Relaxed crystal structures

FeZrI6 (P-31c), relaxed in r2SCAN+rVV10:
{"group": "P-31c", "cell": {"a": 7.08, "c": 13.509}, "sites": [["Fe", "2a", 0, 0, 0.25], ["Zr", "2c", "1/3", "2/3", 0.25], ["I", "12i", 0.0098, 0.3301, 0.1279]]}

Gd2NBr2 (P-3m1), relaxed in r2SCAN+rVV10:
{"group": "P-3m1", "cell": {"a": 3.694, "c": 9.733}, "sites": [["Gd", "2d", "1/3", "2/3", 0.1336], ["N", "1a", 0, 0, 0], ["Br", "2d", "1/3", "2/3", 0.6649]]}

NiHfBr6 (P-31c), relaxed in r2SCAN+rVV10:
{"group": "P-31c", "cell": {"a": 6.471, "c": 12.44}, "sites": [["Ni", "2a", 0, 0, 0.25], ["Hf", "2c", "1/3", "2/3", 0.25], ["Br", "12i", 0.0125, 0.327, 0.1302]]}

Li2ReBr6 (C2/m), relaxed in r2SCAN+rVV10:
{"group": "C2/m", "cell": {"a": 6.556, "b": 11.333, "c": 6.541, "beta": 109.34}, "sites": [["Re", "2a", 0, 0, 0], ["Li", "4g", 0, 0.3334, 0], ["Br", "4i", 0.7639, 0, 0.2355], ["Br", "8j", 0.2341, 0.1568, 0.2392]]}

MgBr2 (R-3m), relaxed in r2SCAN+rVV10:
{"group": "R-3m", "cell": {"a": 3.828, "c": 18.838}, "sites": [["Mg", "3a", 0, 0, 0], ["Br", "6c", 0, 0, 0.2538]]}
